Relaxed point defects in Ag2SnSeS2 (Cmc21)

Each is one defect in a periodic cell, named by the atoms that it adds and removes. Nearby atoms may have rearranged, and its site needn't be the most stable one. Unless it was free, the lattice is the bulk crystal's, which may come from another functional.

One S vacancy (Ag16S15Se8Sn8, charge -2), loosely relaxed in r2SCAN:
47
Lattice="0 7.2316 -6.8698 0 7.2316 6.8698 12.3697 0 0" pbc="T T T"
Se 12.308 4.919 -4.606
S 4.278 4.841 -4.465
Se 5.975 8.437 -4.524
S 8.256 4.884 -4.296
S 10.121 8.669 -4.213
Sn 0.224 9.149 -4.158
Sn 6.238 5.963 -3.691
Ag 10.294 6.296 -3.469
Ag 8.029 9.828 -3.354
Ag 2.151 5.299 -3.279
Ag 4.634 10.33 -2.983
Se 0.009 9.802 -1.321
S 10.354 13.224 -1.051
Se 6.209 13.288 -1.062
S 8.275 2.34 -0.96
S 4.328 2.539 -0.964
S 10.477 5.841 -0.956
Se 6.286 6.012 -1.05
Ag 2.318 1.127 -0.918
S 1.983 5.913 -0.898
S 8.217 9.619 -0.859
S 2.108 13.141 -0.929
S 4.114 9.352 -0.837
Sn 6.254 1.313 -0.274
Ag 10.449 8.311 -0.266
Sn 12.367 12.113 -0.297
Se 0.076 2.205 -0.163
Sn 6.251 8.48 -0.202
Ag 1.777 8.338 -0.086
Ag 4.067 11.786 -0.14
Ag 8.469 4.676 0.018
Sn 0.041 4.765 -0.011
Ag 4.059 4.874 0.055
Ag 8.431 12.013 0.051
Ag 9.983 0.822 0.25
S 10.297 8.503 2.247
Se 6.077 8.536 2.416
S 1.776 8.6 2.408
Se 0.016 4.728 2.543
S 8.18 4.927 2.513
S 4.138 5.051 2.55
Sn 6.217 6.073 3.171
Ag 10.29 6.256 3.3
Ag 8.392 9.649 3.365
Ag 3.68 9.771 3.429
Ag 1.977 6.366 3.458
Sn 12.104 9.676 3.503

One Se vacancy (Ag16S16Se7Sn8, charge -2), loosely relaxed in r2SCAN:
47
Lattice="0 7.2316 -6.8698 0 7.2316 6.8698 12.3697 0 0" pbc="T T T"
Se 6.185 8.479 -4.491
S 10.414 8.592 -4.477
Se 0.006 4.926 -4.424
S 4.167 4.912 -4.386
S 8.193 4.9 -4.38
S 1.952 8.6 -4.449
Sn 6.183 5.986 -3.733
Ag 2.151 6.291 -3.559
Ag 10.208 6.281 -3.595
Ag 8.456 9.738 -3.465
Ag 3.907 9.767 -3.464
Sn 12.357 9.567 -3.247
Se 0.011 2.426 -1.062
Se 6.183 6.031 -1.084
Se 6.194 13.272 -1.059
S 2.003 5.984 -1.014
S 10.372 5.97 -1.041
S 4.142 2.34 -0.876
S 8.22 2.365 -0.889
S 4.17 9.605 -0.918
S 8.218 9.599 -0.918
S 1.859 13.085 -0.936
S 10.519 13.095 -0.947
Sn 6.191 1.293 -0.258
Sn 6.192 8.518 -0.276
Sn 12.367 11.483 -0.316
Sn 0.002 4.899 -0.226
Ag 10.255 0.956 -0.08
Ag 3.91 12.014 -0.052
Ag 2.108 0.928 -0.044
Ag 3.978 4.735 0
Ag 8.391 4.759 0.009
Ag 8.491 11.998 -0.04
Ag 2.459 8.089 0.175
Ag 9.931 8.069 0.159
Se 12.365 4.801 2.313
Se 6.182 8.475 2.364
S 4.161 4.925 2.527
S 8.215 4.916 2.533
S 10.381 8.566 2.549
S 2.006 8.56 2.57
Sn 6.189 5.985 3.173
Sn 0.009 9.745 3.194
Ag 10.316 6.148 3.447
Ag 2.04 6.134 3.454
Ag 4.017 9.817 3.483
Ag 8.353 9.791 3.463

One Se vacancy (Ag16S16Se7Sn8, charge -1, atomic moments summing to 0.7 μB), relaxed in r2SCAN:
47
Lattice="0 7.2316 -6.8698 0 7.2316 6.8698 12.3697 0 0" pbc="T T T"
Se 12.368 4.865 -4.591
Se 6.191 8.473 -4.482
S 4.173 4.91 -4.385
S 8.197 4.9 -4.379
S 1.931 8.579 -4.354
S 10.447 8.574 -4.399
Sn 6.187 5.986 -3.717
Ag 2.12 6.216 -3.582
Ag 10.237 6.225 -3.601
Ag 8.443 9.723 -3.452
Ag 3.944 9.752 -3.465
Sn 12.359 9.653 -3.273
Se 0.002 2.417 -1.106
S 10.373 5.927 -1.06
Se 6.184 6.031 -1.07
Se 6.186 13.259 -1.052
S 1.997 5.949 -1.042
S 4.155 2.354 -0.867
S 8.208 2.363 -0.893
S 4.164 9.584 -0.914
S 8.231 9.575 -0.906
S 1.913 13.193 -0.894
S 10.45 13.18 -0.92
Sn 0.001 11.697 -0.463
Sn 6.194 8.514 -0.258
Sn 6.188 1.277 -0.244
Sn 0.003 4.876 -0.247
Ag 3.931 11.978 -0.05
Ag 2.101 1.067 0.023
Ag 10.24 1.053 -0.02
Ag 3.981 4.753 0.01
Ag 8.377 4.758 0.014
Ag 8.435 11.974 -0.046
Ag 2.497 8.024 0.174
Ag 9.906 7.999 0.161
Se 0.01 4.842 2.312
Se 6.18 8.458 2.378
S 4.162 4.909 2.534
S 8.214 4.889 2.539
S 10.36 8.545 2.536
S 2.03 8.545 2.555
Sn 0.008 9.691 3.138
Sn 6.192 5.969 3.183
Ag 2.091 6.143 3.48
Ag 10.283 6.138 3.451
Ag 4.025 9.828 3.492
Ag 8.346 9.798 3.461

One Ag vacancy (Ag15S16Se8Sn8, charge -1), loosely relaxed in r2SCAN:
47
Lattice="0 7.2316 -6.8698 0 7.2316 6.8698 12.3697 0 0" pbc="T T T"
Se 0.016 4.814 -4.505
S 1.995 8.509 -4.503
Se 6.182 8.458 -4.509
S 4.156 4.896 -4.37
S 10.363 8.522 -4.363
S 8.189 4.892 -4.343
Sn 6.167 5.984 -3.711
Sn 0.047 9.553 -3.699
Ag 10.224 6.157 -3.461
Ag 3.932 9.746 -3.485
Ag 2.162 6.24 -3.447
Ag 8.345 9.763 -3.438
Se 6.161 6.01 -1.074
Se 12.335 9.614 -1.052
Se 6.189 13.262 -1.06
Se 0.193 2.35 -1.034
S 4.125 2.263 -0.895
S 8.259 2.313 -0.898
S 10.362 5.931 -0.935
S 2.011 5.952 -0.915
S 4.179 9.583 -0.944
S 8.199 9.569 -0.912
S 10.362 13.175 -0.899
S 1.987 13.295 -0.86
Sn 6.181 1.302 -0.288
Sn 0.005 4.823 -0.274
Sn 6.179 8.486 -0.266
Sn 0.041 12.112 -0.277
Ag 10.356 1.122 -0.033
Ag 3.987 4.6 -0.016
Ag 8.329 4.692 -0.013
Ag 2.157 8.326 -0.009
Ag 10.192 8.278 0.014
Ag 8.342 11.935 0.006
Ag 3.94 11.953 -0.04
Se 12.363 4.818 2.366
Se 6.174 8.45 2.367
S 4.158 4.904 2.509
S 8.191 4.898 2.513
S 2.011 8.501 2.515
S 10.359 8.509 2.53
Sn 6.172 5.971 3.186
Sn 0.007 9.589 3.224
Ag 10.212 6.144 3.452
Ag 2.141 6.151 3.513
Ag 4.005 9.781 3.49
Ag 8.338 9.763 3.453

One Sn vacancy (Ag16S16Se8Sn7, charge -4), loosely relaxed in r2SCAN:
47
Lattice="0 7.2316 -6.8698 0 7.2316 6.8698 12.3697 0 0" pbc="T T T"
Se 12.357 4.873 -4.494
Se 6.159 8.433 -4.476
S 4.206 4.816 -4.34
S 8.218 4.853 -4.313
S 10.622 8.712 -4.335
S 1.742 8.636 -4.213
Sn 6.196 5.956 -3.692
Ag 2.263 6.372 -3.605
Ag 10.082 6.505 -3.576
Ag 3.73 9.744 -3.505
Ag 8.574 9.553 -3.435
Se 12.368 9.728 -1.38
Se 0.006 2.451 -1.056
S 2.019 5.986 -1.007
Se 6.186 6.036 -1.05
S 10.373 5.979 -1.017
S 4.135 9.548 -0.952
S 1.946 13.237 -0.955
Se 6.181 13.232 -1.021
S 10.4 13.19 -1.024
S 4.141 2.283 -0.872
S 8.222 2.322 -0.866
S 8.226 9.557 -0.9
Sn 6.174 8.556 -0.264
Sn 12.36 11.962 -0.283
Sn 6.191 1.255 -0.234
Sn 0.013 4.962 -0.153
Ag 1.844 8.417 -0.072
Ag 10.524 8.408 -0.076
Ag 3.894 4.672 0.048
Ag 3.886 11.916 -0.026
Ag 8.451 11.945 -0.001
Ag 8.465 4.733 0.073
Ag 10.196 0.887 0.25
Ag 2.107 0.979 0.327
Se 0.029 4.54 2.302
Se 6.208 8.438 2.379
S 1.987 8.51 2.494
S 10.39 8.506 2.492
S 8.223 4.793 2.609
S 4.16 4.899 2.577
Sn 6.218 5.926 3.18
Sn 0.004 9.665 3.229
Ag 10.485 6.023 3.262
Ag 1.863 6.054 3.345
Ag 4 9.684 3.479
Ag 8.388 9.709 3.484

One Sn vacancy (Ag16S16Se8Sn7, charge -3, atomic moments summing to 0.7 μB), loosely relaxed in r2SCAN:
47
Lattice="0 7.2316 -6.8698 0 7.2316 6.8698 12.3697 0 0" pbc="T T T"
Se 12.306 4.855 -4.52
S 1.853 8.496 -4.391
Se 6.166 8.466 -4.437
S 4.168 4.879 -4.342
S 8.203 4.864 -4.305
S 10.705 8.718 -4.342
Sn 6.185 5.967 -3.666
Ag 10.089 6.507 -3.62
Ag 2.169 6.287 -3.482
Ag 3.753 9.703 -3.476
Ag 8.615 9.532 -3.413
Se 0.031 9.723 -1.395
Se 12.24 2.489 -1.097
S 2.02 5.985 -0.96
Se 6.187 6.009 -1.028
S 10.376 6.003 -1.042
S 10.416 13.175 -1.05
Se 6.187 13.255 -1.016
S 4.142 2.328 -0.868
S 4.141 9.53 -0.908
S 8.236 9.557 -0.871
S 1.961 13.247 -0.928
S 8.243 2.305 -0.826
Sn 0.006 11.96 -0.298
Sn 6.184 1.278 -0.214
Sn 12.36 4.976 -0.151
Sn 6.192 8.522 -0.248
Ag 10.545 8.408 -0.083
Ag 1.839 8.414 -0.047
Ag 3.898 11.912 -0.031
Ag 8.461 11.962 0
Ag 1.943 1.153 0.054
Ag 3.907 4.696 0.106
Ag 8.492 4.742 0.067
Ag 10.167 0.809 0.287
Se 0.073 4.501 2.293
Se 6.212 8.415 2.402
S 1.994 8.52 2.513
S 10.388 8.484 2.476
S 8.237 4.795 2.605
S 4.135 4.919 2.619
Sn 6.222 5.907 3.195
Ag 10.522 6.006 3.231
Sn 12.36 9.653 3.196
Ag 1.827 6.079 3.367
Ag 4.003 9.731 3.471
Ag 8.421 9.719 3.511

One interstitial S atom (Ag16S17Se8Sn8, charge -2), loosely relaxed in r2SCAN:
49
Lattice="0 7.2316 -6.8698 0 7.2316 6.8698 12.3697 0 0" pbc="T T T"
S 4.164 4.905 -4.463
Se 6.269 8.435 -4.51
S 8.11 4.767 -4.423
S 1.86 8.612 -4.4
S 10.34 8.424 -4.289
Ag 2.095 6.225 -3.754
Sn 6.18 5.943 -3.722
Ag 10.196 5.993 -3.651
Ag 3.98 9.595 -3.483
Sn 12.228 9.671 -3.445
Ag 8.468 9.938 -3.443
S 10.717 11.367 -2.412
Se 0 2.386 -1.189
S 2.242 5.894 -1.238
S 10.486 5.888 -1.131
Se 6.307 6.004 -1.086
Se 6.1 13.231 -1.107
S 8.02 2.492 -1.007
S 4.245 9.505 -0.965
S 1.835 13.075 -0.993
S 4.066 2.256 -0.878
S 8.301 9.569 -0.868
Se 0.411 9.33 -0.806
Sn 0.218 4.888 -0.489
Sn 12.099 11.962 -0.477
Sn 6.127 1.238 -0.268
Sn 6.276 8.489 -0.271
S 10.293 13.676 -0.293
Ag 10.404 8.235 -0.148
Ag 3.874 11.87 -0.129
Ag 8.403 12.022 -0.147
Ag 1.997 0.935 -0.015
Ag 4.124 4.677 -0.049
Ag 8.587 4.764 0.076
Ag 2.474 8.003 0.145
Ag 10.1 1.74 0.157
Se 0.009 4.801 2.001
Se 12.366 11.935 2.237
Se 6.051 8.448 2.36
S 10.347 8.406 2.434
S 4.097 4.788 2.473
S 8.163 5.074 2.53
S 2.072 8.405 2.615
Sn 6.055 5.959 3.116
Sn 0.004 9.516 3.08
Ag 8.328 9.621 3.342
Ag 1.963 5.934 3.364
Ag 3.936 9.879 3.492
Ag 9.995 6.568 4.047

One interstitial S atom (Ag16S17Se8Sn8, charge -1, atomic moments summing to 0.8 μB), loosely relaxed in r2SCAN:
49
Lattice="0 7.2316 -6.8698 0 7.2316 6.8698 12.3697 0 0" pbc="T T T"
Se 6.205 8.443 -4.519
S 8.146 4.819 -4.446
S 4.153 4.912 -4.447
S 1.854 8.601 -4.409
S 10.324 8.435 -4.318
Sn 6.179 5.953 -3.737
Ag 2.091 6.226 -3.694
Ag 10.197 6.033 -3.573
Ag 3.941 9.627 -3.458
Sn 12.231 9.666 -3.481
Ag 8.358 9.792 -3.392
S 10.606 11.214 -2.214
Se 12.354 2.417 -1.154
S 2.186 5.872 -1.173
Se 6.27 6.01 -1.103
S 10.452 5.951 -1.061
Se 6.146 13.225 -1.098
S 8.011 2.485 -1.043
S 1.894 13.087 -0.992
S 4.059 2.263 -0.888
Se 0.416 9.327 -0.853
S 4.197 9.499 -0.944
S 8.243 9.614 -0.817
S 10.416 13.785 -0.603
Sn 0.147 4.904 -0.429
Sn 12.185 11.98 -0.449
Sn 6.119 1.244 -0.283
Sn 6.234 8.487 -0.263
Ag 10.38 8.319 -0.105
Ag 3.923 11.871 -0.108
Ag 8.497 12.174 -0.122
Ag 2.012 0.949 -0.02
Ag 4.119 4.668 -0.038
Ag 8.519 4.76 0.01
Ag 10.055 1.7 0.149
Ag 2.438 7.984 0.161
Se 0.019 4.835 2.111
Se 12.319 11.967 2.233
Se 6.064 8.427 2.368
S 4.146 4.793 2.485
S 8.174 4.949 2.482
S 10.33 8.39 2.477
S 2.048 8.447 2.606
Sn 6.121 5.945 3.131
Sn 12.35 9.536 3.103
Ag 8.314 9.673 3.302
Ag 2.071 5.997 3.365
Ag 3.954 9.874 3.485
Ag 10.259 6.21 3.691

One interstitial Se atom (Ag16S16Se9Sn8, charge -2), loosely relaxed in r2SCAN:
49
Lattice="0 7.2316 -6.8698 0 7.2316 6.8698 12.3697 0 0" pbc="T T T"
S 8.083 4.988 -4.558
Se 0.113 4.822 -4.451
Se 5.955 8.218 -4.402
S 10.328 8.53 -4.386
S 2.004 8.501 -4.348
S 4.028 4.639 -4.221
Sn 6.005 5.842 -3.656
Ag 10.184 6.095 -3.681
Sn 12.354 9.596 -3.722
Ag 8.264 9.805 -3.563
Ag 4.02 9.815 -3.464
Ag 2.207 6.183 -3.347
Se 0.032 2.386 -1.053
Se 6.267 5.943 -1.077
S 10.643 6.061 -1.138
Se 12.305 9.581 -1.086
S 8.075 9.503 -1.015
S 4.098 2.265 -0.938
S 4.08 9.54 -0.943
S 2.007 13.092 -0.924
S 2.18 5.935 -0.829
Se 5.879 13.31 -0.834
Ag 8.93 4.432 -0.655
S 10.392 13.222 -0.591
Sn 6.073 8.399 -0.291
Ag 8.188 11.943 -0.327
Sn 6.283 1.469 -0.205
Sn 0.152 4.866 -0.241
Sn 0.006 12.041 -0.211
Ag 10.057 8.293 -0.063
Ag 2.176 0.954 0.011
Ag 10.007 1.661 0.032
Ag 2.08 8.333 0.012
Ag 4.192 4.59 0.065
Ag 3.943 11.813 0.148
Se 7.276 3.493 0.947
Se 6.312 8.398 2.306
Se 12.212 4.851 2.368
S 10.393 8.718 2.388
S 2.015 8.367 2.532
S 4.248 4.949 2.594
S 8.435 5.16 3.249
Sn 0.083 9.578 3.17
Ag 2.088 5.947 3.42
Sn 6.244 6.015 3.446
Ag 4.158 9.438 3.434
Ag 8.379 10.307 3.676
Ag 10.141 6.876 3.971
S 8.262 8.477 5.182

One interstitial Se atom (Ag16S16Se9Sn8, charge -1, atomic moments summing to 0.7 μB), relaxed in r2SCAN:
49
Lattice="0 7.2316 -6.8698 0 7.2316 6.8698 12.3697 0 0" pbc="T T T"
S 8.066 4.998 -4.701
Se 0.076 4.81 -4.457
Se 5.991 8.312 -4.373
S 1.966 8.504 -4.356
S 4.047 4.697 -4.258
S 10.29 8.493 -4.316
Sn 6.049 5.858 -3.708
Sn 12.317 9.593 -3.706
Ag 10.134 6.021 -3.641
Ag 8.135 9.771 -3.606
Ag 3.948 9.832 -3.461
Ag 2.19 6.176 -3.376
Se 0.189 2.372 -1.059
Se 6.319 5.873 -1.124
S 10.475 5.871 -1.089
Se 12.288 9.603 -1.071
S 4.174 9.494 -0.95
S 8.119 9.486 -0.964
S 4.158 2.462 -0.905
Ag 9.075 3.867 -0.905
S 2.063 6.051 -0.857
S 2.07 13.092 -0.902
Se 5.747 13.562 -0.817
S 10.432 13.249 -0.632
Ag 8.071 12.09 -0.42
Sn 0.109 4.86 -0.252
Sn 6.15 8.325 -0.285
Sn 0.049 12.064 -0.216
Sn 6.301 1.695 -0.09
Ag 10.063 8.165 -0.141
Ag 2.353 0.957 0.01
Ag 4.086 4.818 0.036
Ag 2.107 8.442 0.039
Ag 10.326 1.339 0.058
Ag 4.01 11.755 0.115
Se 7.342 3.85 1.082
Se 6.315 8.34 2.33
S 10.428 8.615 2.349
Se 12.168 4.837 2.36
S 2.049 8.393 2.547
S 4.122 4.956 2.581
Sn 0.088 9.567 3.172
Ag 8.494 10.134 3.284
Ag 1.982 5.982 3.448
Sn 6.079 6.002 3.489
Ag 4.172 9.503 3.457
S 8.253 5.005 3.797
Ag 10.081 6.753 3.862
S 8.317 8.753 5.354

One interstitial Ag atom (Ag17S16Se8Sn8, charge +1), relaxed in r2SCAN:
49
Lattice="0 7.2316 -6.8698 0 7.2316 6.8698 12.3697 0 0" pbc="T T T"
Se 0.042 4.826 -4.51
Se 6.099 8.389 -4.518
S 8.174 4.903 -4.385
S 1.98 8.481 -4.359
S 10.34 8.544 -4.396
S 4.142 4.869 -4.297
Sn 12.366 9.592 -3.683
Sn 6.162 5.93 -3.647
Ag 10.207 6.142 -3.637
Ag 2.155 6.168 -3.39
Ag 3.965 9.741 -3.429
Ag 8.275 9.424 -3.273
S 8.076 2.002 -1.065
Se 12.326 2.406 -1.074
S 10.589 6.109 -1.122
Se 12.363 9.614 -1.064
Se 6.043 13.053 -1.075
Se 6.253 5.991 -1.007
S 4.083 2.251 -0.946
S 2.126 5.888 -0.9
S 4.071 9.517 -0.929
S 2.012 13.163 -0.911
S 10.355 13.151 -0.912
S 8.118 9.582 -0.832
Sn 6.015 1.05 -0.294
Sn 0.077 4.872 -0.27
Sn 0.005 12.079 -0.259
Sn 6.079 8.479 -0.234
Ag 2.057 1.045 0.009
Ag 10.226 1.062 -0.026
Ag 4.107 4.582 -0.024
Ag 2.091 8.23 0.014
Ag 10.191 8.38 0.003
Ag 8.304 11.99 -0.032
Ag 3.896 11.812 0.093
Ag 8.649 5.886 0.321
Ag 8.168 3.255 0.966
Se 0.01 4.825 2.352
Se 6.126 8.442 2.397
S 4.127 4.834 2.475
S 1.963 8.456 2.516
S 10.322 8.542 2.511
S 8.233 4.994 2.655
Sn 6.076 5.967 3.184
Sn 12.356 9.597 3.173
Ag 8.312 9.819 3.345
Ag 3.941 9.732 3.414
Ag 2.157 6.112 3.457
Ag 10.392 6.231 3.48

One interstitial Sn atom (Ag16S16Se8Sn9, charge +2), relaxed in r2SCAN:
49
Lattice="0 7.2316 -6.8698 0 7.2316 6.8698 12.3697 0 0" pbc="T T T"
Se 0.022 4.876 -4.495
Se 6.212 8.519 -4.49
S 4.211 4.91 -4.402
S 8.255 4.999 -4.365
S 10.456 8.427 -4.315
S 2.113 8.491 -4.323
Sn 6.201 6.014 -3.743
Sn 0.127 9.558 -3.622
Ag 2.225 6.118 -3.44
Ag 8.43 9.732 -3.425
Ag 4.057 9.822 -3.412
Ag 10.249 6.068 -3.276
Se 5.862 6.237 -1.165
Se 0.108 2.493 -1.084
S 4.164 2.319 -0.971
S 8.148 2.399 -0.965
Se 0.016 9.621 -1.019
S 10.346 13.143 -1.001
Se 6.229 13.263 -1.034
S 2.282 6.063 -0.921
S 8.29 9.572 -0.918
S 4.223 9.752 -0.914
S 1.973 13.255 -0.921
S 10.464 5.863 -0.804
Sn 0.296 5 -0.322
Sn 0.005 12.117 -0.251
Sn 6.144 1.242 -0.217
Sn 6.207 8.642 -0.25
Ag 10.441 0.952 -0.043
Ag 10.239 8.262 0.013
Ag 2.264 8.446 -0.027
Ag 8.378 11.903 0.011
Ag 3.999 12.095 -0.018
Ag 2.176 1.107 0.051
Ag 4.097 4.527 0.137
Ag 7.227 4.54 0.153
Sn 9.849 3.657 0.887
Se 0.076 4.808 2.344
Se 6.228 8.569 2.387
S 10.365 8.524 2.529
S 2.026 8.554 2.48
S 8.059 4.934 2.554
S 4.109 4.962 2.575
Sn 0.016 9.624 3.141
Sn 6.054 6.142 3.235
Ag 8.422 9.885 3.346
Ag 10.245 6.141 3.352
Ag 4.016 9.801 3.386
Ag 2.132 6.27 3.47

S in place of one Ag atom (Ag15S17Se8Sn8, charge +1), loosely relaxed in r2SCAN:
48
Lattice="0 7.2316 -6.8698 0 7.2316 6.8698 12.3697 0 0" pbc="T T T"
S 10.446 8.516 -4.537
S 8.236 4.86 -4.35
Se 6.31 8.377 -4.414
S 2.329 8.535 -4.414
S 4.241 4.725 -4.289
Sn 0.056 9.658 -3.873
Ag 2.159 5.935 -3.572
Sn 6.223 5.884 -3.626
Ag 10.194 6.23 -3.496
Ag 8.507 9.722 -3.389
Ag 4.355 9.898 -3.368
Se 12.358 9.544 -1.247
Se 0.037 2.437 -1.12
S 1.871 6.087 -1.087
S 8.127 2.358 -0.975
Se 6.18 5.969 -1.002
S 10.25 5.967 -0.985
S 1.983 12.981 -0.986
S 10.306 13.142 -1.004
Se 6.011 13.255 -1.034
S 4.146 9.481 -0.932
S 8.151 9.609 -0.887
S 4.061 2.439 -0.448
Sn 12.281 4.901 -0.383
Sn 12.306 12.015 -0.373
Ag 10.217 1.09 -0.195
Sn 6.173 8.47 -0.206
Sn 6.24 1.199 -0.139
Ag 10.187 8.33 -0.087
Ag 3.844 5.109 0.046
Ag 8.253 12.009 -0.012
Ag 8.353 4.663 0.074
Ag 2.096 8.363 0.051
Ag 3.893 11.76 0.095
S 2.745 0.998 0.47
Se 0.058 4.892 2.243
Se 12.304 12.058 2.27
Se 6.051 8.479 2.433
S 10.354 8.494 2.42
S 4.142 4.947 2.527
S 2.012 8.58 2.535
S 8.179 4.861 2.576
Sn 6.181 6.005 3.189
Sn 12.317 9.615 3.162
Ag 10.231 6.159 3.355
Ag 8.326 9.695 3.351
Ag 2.138 6.259 3.467
Ag 3.795 9.786 3.864

Se in place of one Ag atom (Ag15S16Se9Sn8, charge +1), loosely relaxed in r2SCAN:
48
Lattice="0 7.2316 -6.8698 0 7.2316 6.8698 12.3697 0 0" pbc="T T T"
Se 12.307 4.863 -4.558
Se 6.245 8.408 -4.463
S 10.377 8.516 -4.453
S 8.209 4.881 -4.364
S 4.203 4.78 -4.312
S 2.151 8.475 -4.257
Sn 12.347 9.657 -3.794
Sn 6.194 5.92 -3.66
Ag 2.152 5.966 -3.477
Ag 10.161 6.205 -3.455
Ag 8.399 9.741 -3.421
Ag 4.218 9.837 -3.416
Se 0.009 9.624 -1.159
Se 12.359 2.458 -1.114
Se 6.129 13.257 -1.058
S 8.162 2.388 -0.951
S 1.95 6.003 -0.984
Se 6.174 5.98 -1.034
S 10.342 13.223 -0.976
S 10.289 6.037 -0.949
S 4.148 9.492 -0.937
S 8.15 9.614 -0.914
S 2.078 13.004 -0.93
S 4.114 2.369 -0.735
Sn 12.291 4.915 -0.347
Sn 12.315 12.09 -0.305
Sn 6.238 1.229 -0.2
Sn 6.178 8.467 -0.236
Ag 10.221 1.155 -0.107
Ag 10.198 8.401 -0.065
Ag 8.361 4.726 0.032
Ag 3.94 4.855 0.027
Ag 2.118 8.31 0.018
Ag 8.331 11.988 -0.017
Ag 4.094 11.777 0.064
Se 2.651 0.801 0.417
Se 0.021 4.884 2.296
Se 6.126 8.462 2.402
S 10.324 8.516 2.444
S 4.13 4.932 2.537
S 8.184 4.872 2.539
S 1.955 8.548 2.51
Sn 6.179 5.984 3.173
Sn 12.294 9.632 3.166
Ag 10.197 6.175 3.374
Ag 8.331 9.75 3.399
Ag 2.131 6.243 3.48
Ag 3.909 9.705 3.597

Ag in place of one S atom (Ag17S15Se8Sn8, charge +1), loosely relaxed in r2SCAN:
48
Lattice="0 7.2316 -6.8698 0 7.2316 6.8698 12.3697 0 0" pbc="T T T"
Se 12.311 4.871 -4.539
S 4.333 4.741 -4.394
Se 6.284 8.408 -4.41
S 10.55 8.68 -4.359
S 8.274 4.908 -4.26
Sn 0.397 9.594 -3.926
Sn 6.241 5.928 -3.593
Ag 10.21 6.371 -3.514
Ag 2.244 5.304 -3.285
Ag 8.529 9.778 -3.341
Ag 4.569 10.032 -3.216
Se 12.299 9.649 -1.25
Se 12.211 2.448 -1.091
S 1.911 6.046 -0.978
Se 6.189 5.994 -0.97
S 10.288 5.966 -0.999
Se 6.186 13.252 -1.023
Ag 2.079 1.037 -0.921
S 8.168 2.329 -0.879
S 4.135 9.468 -0.875
S 8.176 9.602 -0.854
S 2.055 13.057 -0.884
S 10.335 13.184 -0.933
S 4.155 2.452 -0.651
Sn 12.334 12.041 -0.312
Sn 6.204 1.229 -0.154
Sn 12.284 4.948 -0.227
Sn 6.193 8.48 -0.174
Ag 8.392 4.681 0.032
Ag 10.198 8.283 -0.046
Ag 1.961 8.448 -0.037
Ag 4.105 11.839 -0.032
Ag 10.116 0.987 0.102
Ag 3.906 5.015 0.094
Ag 8.36 11.945 0.102
Ag 2.704 2.441 1.492
Se 12.243 4.933 2.362
S 8.106 4.852 2.532
Se 6.062 8.481 2.459
S 10.248 8.5 2.464
S 1.902 8.571 2.486
S 4.048 4.97 2.603
Sn 12.217 9.631 3.141
Sn 6.149 6.008 3.212
Ag 10.077 6.153 3.438
Ag 1.968 6.263 3.502
Ag 8.277 9.744 3.467
Ag 3.795 9.743 3.653

Ag in place of one S atom (Ag17S15Se8Sn8, charge -1), loosely relaxed in r2SCAN:
48
Lattice="0 7.2316 -6.8698 0 7.2316 6.8698 12.3697 0 0" pbc="T T T"
Se 0.018 4.853 -4.503
S 4.273 4.998 -4.461
Se 6.381 8.505 -4.377
S 10.403 8.648 -4.299
S 8.316 4.847 -4.104
Sn 0.316 9.411 -3.917
Sn 6.293 6.014 -3.649
Ag 10.252 6.346 -3.456
Ag 8.535 10.129 -3.393
Ag 4.433 9.924 -3.3
Ag 2.314 5.435 -3.138
Se 12.334 9.627 -1.156
Se 12.28 2.484 -1.035
Se 6.215 6.113 -1.037
S 2.113 13.015 -0.96
S 4.25 2.304 -0.895
S 10.269 5.953 -0.945
S 1.815 6.183 -0.88
S 4.135 9.527 -0.926
S 8.276 9.629 -0.937
S 10.43 13.223 -0.903
S 8.181 2.381 -0.849
Se 6.52 13.193 -0.684
Ag 3.957 4.886 -0.334
Sn 0.035 12.038 -0.297
Sn 6.24 8.62 -0.197
Ag 4.261 11.939 -0.15
Sn 6.263 1.16 -0.126
Sn 12.259 4.969 -0.115
Ag 10.222 8.29 0.019
Ag 10.094 1.032 0.135
Ag 8.314 4.73 0.112
Ag 2.042 8.571 0.153
Ag 8.632 11.827 0.279
Ag 2.579 2.427 1.34
S 3.631 4.537 2.172
Se 6.18 8.636 2.322
Se 12.035 4.787 2.436
S 7.733 5.036 2.519
S 10.354 8.396 2.547
S 1.99 8.504 2.671
Sn 12.289 9.603 3.193
Ag 1.916 6.003 3.343
Sn 5.572 6.05 3.378
Ag 4.032 9.878 3.378
Ag 9.772 6.029 3.519
Ag 8.347 9.62 3.493
Ag 2.136 8.209 5.899

Ag in place of one Se atom (Ag17S16Se7Sn8, charge +1), relaxed in r2SCAN:
48
Lattice="0 7.2316 -6.8698 0 7.2316 6.8698 12.3697 0 0" pbc="T T T"
Se 12.355 4.936 -4.492
Se 6.21 8.463 -4.487
S 10.381 8.51 -4.462
S 4.191 4.881 -4.387
S 8.193 4.876 -4.372
S 2.031 8.503 -4.395
Sn 6.191 5.982 -3.709
Sn 0.007 9.511 -3.555
Ag 2.199 6.171 -3.537
Ag 10.153 6.217 -3.538
Ag 4.019 9.766 -3.493
Ag 8.422 9.751 -3.47
Se 12.365 2.398 -1.095
Se 6.182 6.037 -1.073
Se 6.186 13.27 -1.062
S 1.969 5.974 -1.001
S 10.391 5.952 -1.009
S 4.175 2.396 -0.882
S 8.186 2.402 -0.919
S 4.172 9.595 -0.942
S 8.231 9.584 -0.93
S 1.965 13.227 -0.874
S 10.392 13.194 -0.917
Ag 0.006 9.296 -0.806
Sn 6.197 8.512 -0.262
Sn -0.001 11.992 -0.264
Sn 6.187 1.276 -0.243
Sn 0 4.847 -0.21
Ag 10.161 1.078 -0.092
Ag 2.155 1.131 -0.035
Ag 3.994 4.787 -0.006
Ag 8.352 4.775 -0.003
Ag 3.973 11.965 -0.043
Ag 8.372 11.96 -0.037
Ag 2.447 8.092 0.127
Ag 9.966 8.068 0.125
Se 0.028 4.787 2.382
Se 6.179 8.456 2.368
S 4.153 4.922 2.52
S 8.22 4.902 2.523
S 2.02 8.554 2.517
S 10.375 8.553 2.507
Sn 6.191 5.973 3.174
Sn 0.011 9.69 3.153
Ag 10.26 6.151 3.427
Ag 8.334 9.763 3.439
Ag 2.134 6.173 3.485
Ag 4.044 9.793 3.482
